Relaxed surfaces of CaMgSi (Pnma)

Miller indices refer to the conventional cell with roughly a = 7.5 Å, b = 4.4 Å, c = 8.3 Å. A slab's termination, or an adsorbate's site, needn't be the most stable one. Unless it was free, the lattice is the bulk crystal's, which may come from another functional.

A (100) slab (8 Ca, 8 Mg and 8 Si atoms), relaxed in r2SCAN:
24
Lattice="4.4272 0 0 0 8.2675 0 0 0 29.683" pbc="T T F"
Ca 1.107 1.526 7.756
Mg 1.107 4.798 8.557
Si 3.32 3.169 8.913
Si 1.107 7.357 9.448
Mg 3.32 0.465 10.011
Ca 3.32 5.641 10.924
Ca 1.107 2.59 11.28
Mg 1.107 7.728 12.188
Si 3.32 0.961 12.829
Si 1.107 5.059 13.102
Mg 3.32 3.605 13.772
Ca 3.32 6.763 14.688
Ca 1.107 1.504 14.995
Mg 1.107 4.662 15.911
Si 3.32 3.208 16.581
Si 1.107 7.306 16.854
Mg 3.32 0.54 17.495
Ca 3.32 5.678 18.403
Ca 1.107 2.626 18.759
Mg 1.107 7.802 19.672
Si 3.32 0.91 20.235
Si 1.107 5.099 20.77
Mg 3.32 3.47 21.126
Ca 3.32 6.741 21.927

A (101) slab (8 Ca, 8 Mg and 8 Si atoms), relaxed in r2SCAN:
24
Lattice="4.4272 0 0 0 11.1437 0 0 0 24.3629" pbc="T T F"
Ca 3.32 2.298 7.419
Si 1.107 0.148 7.655
Ca 1.107 8.413 7.849
Mg 3.32 5.658 8.381
Si 1.107 4.257 8.728
Mg 3.32 10.663 8.967
Mg 1.107 1.657 9.853
Si 3.32 7.963 9.91
Mg 1.107 6.413 10.511
Ca 3.32 4.032 11.1
Ca 1.107 9.912 11.255
Si 3.32 1.004 11.405
Si 1.107 5.129 12.958
Ca 3.32 7.366 13.108
Ca 1.107 2.102 13.263
Mg 3.32 10.865 13.852
Mg 3.32 4.477 14.51
Si 1.107 9.315 14.453
Mg 1.107 6.615 15.396
Si 3.32 1.876 15.635
Mg 1.107 0.476 15.982
Ca 3.32 8.864 16.514
Si 3.32 5.986 16.708
Ca 1.107 3.835 16.944

A (001) slab (8 Ca, 8 Mg and 8 Si atoms), relaxed in r2SCAN:
24
Lattice="4.4272 0 0 0 7.472 0 0 0 30.4198" pbc="T T F"
Ca 1.107 3.574 7.562
Si 3.32 1.77 8.203
Mg 3.32 6.611 8.521
Mg 1.107 1.051 9.521
Si 1.107 5.741 9.835
Ca 3.32 3.614 10.513
Ca 3.32 7.391 11.656
Si 1.107 2.023 12.258
Mg 1.107 4.799 12.594
Mg 3.32 2.666 13.695
Si 3.32 5.455 14.036
Ca 1.107 0.132 14.657
Ca 1.107 3.868 15.762
Si 3.32 1.719 16.384
Mg 3.32 6.402 16.725
Mg 1.107 1.063 17.826
Si 1.107 5.759 18.162
Ca 3.32 3.655 18.764
Ca 3.32 7.35 19.907
Si 1.107 2.005 20.584
Mg 1.107 4.787 20.898
Mg 3.32 2.875 21.899
Si 3.32 5.506 22.216
Ca 1.107 7.31 22.857

A (210) slab (16 Ca, 16 Mg and 16 Si atoms), relaxed in r2SCAN:
48
Lattice="8.2675 0 0 0 11.5857 0 0 0 25.2534" pbc="T T F"
Si 7.242 2.836 7.673
Ca 5.62 5.557 7.696
Si 5.159 8.629 7.673
Ca 6.781 11.35 7.696
Mg 4.769 2.405 8.34
Mg 7.632 8.198 8.34
Mg 0.509 4.776 8.468
Mg 3.624 10.569 8.468
Ca 1.439 1.673 8.947
Ca 2.694 7.466 8.947
Si 3.128 4.369 9.128
Si 1.006 10.162 9.128
Si 5.014 0.476 10.311
Si 7.388 6.269 10.311
Ca 6.79 3.176 10.686
Ca 5.612 8.969 10.686
Mg 4.667 5.644 11.035
Mg 7.734 11.437 11.035
Mg 3.581 2.585 11.271
Mg 0.553 8.378 11.271
Ca 1.511 5.042 11.815
Ca 2.623 10.835 11.815
Si 0.948 1.908 12.073
Si 3.186 7.701 12.073
Si 5.082 3.885 13.181
Si 7.32 9.677 13.181
Ca 5.645 0.751 13.438
Ca 6.757 6.544 13.438
Mg 7.714 3.208 13.982
Mg 4.687 9 13.982
Mg 0.533 0.149 14.218
Mg 3.601 5.942 14.218
Ca 2.656 2.617 14.568
Ca 1.478 8.41 14.568
Si 0.88 5.317 14.942
Si 3.254 11.109 14.942
Si 7.262 1.424 16.126
Si 5.139 7.217 16.126
Ca 5.573 4.12 16.307
Ca 6.828 9.913 16.307
Mg 4.643 1.017 16.785
Mg 7.758 6.81 16.785
Mg 0.635 3.388 16.914
Mg 3.499 9.181 16.914
Ca 1.486 0.236 17.557
Si 3.108 2.957 17.581
Ca 2.648 6.028 17.557
Si 1.025 8.75 17.581

A (112) slab (16 Ca, 16 Mg and 16 Si atoms), relaxed in r2SCAN:
48
Lattice="8.6851 0 0 -4.1716 11.2419 0 0 0 24.9105" pbc="T T F"
Mg 0.86 10.682 7.598
Si 2.605 5.812 7.73
Ca 4.953 7.78 7.821
Si -0.803 8.691 7.789
Ca 7.199 1.848 8.109
Mg 2.029 3.33 8.21
Mg 4.742 4.496 8.41
Ca -0.37 5.724 8.416
Ca -2.337 11.043 8.65
Si 4.273 1.857 8.802
Si 3.36 10.278 8.771
Mg 1.679 8.091 8.859
Si 0.194 3.203 10.254
Mg -1.3 8.304 10.34
Si 5.712 6.141 10.456
Ca 2.68 5.262 10.778
Ca 0.857 10.66 10.809
Mg 8.326 0.597 10.988
Mg 2.598 1.953 11.063
Ca 5.897 3.055 11.281
Ca 4.069 8.613 11.366
Si 1.102 7.687 11.686
Mg -0.614 5.534 11.781
Si -2.139 10.609 11.769
Si 6.652 0.633 13.141
Mg 5.127 5.708 13.13
Si 3.412 3.555 13.224
Ca 0.445 2.628 13.545
Ca -1.384 8.187 13.629
Mg 1.915 9.289 13.847
Mg -3.813 10.645 13.923
Ca 3.656 0.582 14.101
Ca 1.833 5.979 14.132
Si -1.198 5.101 14.454
Mg 5.813 2.938 14.57
Si 4.32 8.039 14.657
Si 1.153 0.964 16.139
Mg 2.835 3.151 16.051
Si 0.241 9.385 16.109
Ca 6.85 0.199 16.26
Ca 4.883 5.518 16.494
Mg -0.229 6.746 16.501
Mg 2.484 7.912 16.701
Ca -2.686 9.394 16.801
Si 5.317 2.551 17.122
Ca -0.439 3.462 17.089
Si 1.908 5.43 17.181
Mg 3.654 0.56 17.313

A (102) slab (12 Ca, 12 Mg and 12 Si atoms), relaxed in r2SCAN:
36
Lattice="4.4272 0 0 0 17.0784 0 0 0 25.7594" pbc="T T F"
Mg 1.107 0.129 7.707
Ca 3.32 2.788 8.003
Mg 3.32 10.018 8.403
Ca 3.32 6.598 8.7
Si 3.32 16.948 9.03
Si 1.107 8.616 9.215
Si 1.107 4.273 9.343
Si 3.32 12.412 9.463
Ca 1.107 14.5 9.587
Mg 1.107 11.215 10.238
Ca 1.107 1.462 10.696
Mg 3.32 4.16 11.006
Mg 1.107 6.564 11.074
Ca 3.32 9.222 11.502
Mg 3.32 16.364 11.864
Ca 3.32 12.924 12.33
Si 3.32 6.355 12.617
Si 3.32 1.942 12.899
Si 1.107 15.137 12.86
Si 1.107 10.723 13.142
Ca 1.107 4.155 13.429
Mg 1.107 0.715 13.895
Ca 1.107 7.857 14.257
Mg 3.32 10.514 14.686
Mg 1.107 12.918 14.753
Ca 3.32 15.616 15.063
Mg 3.32 5.864 15.521
Ca 3.32 2.579 16.173
Si 1.107 4.666 16.296
Si 3.32 12.806 16.417
Si 3.32 8.462 16.544
Si 1.107 0.13 16.73
Ca 1.107 10.481 17.06
Mg 1.107 7.06 17.356
Ca 1.107 14.29 17.757
Mg 3.32 16.949 18.052
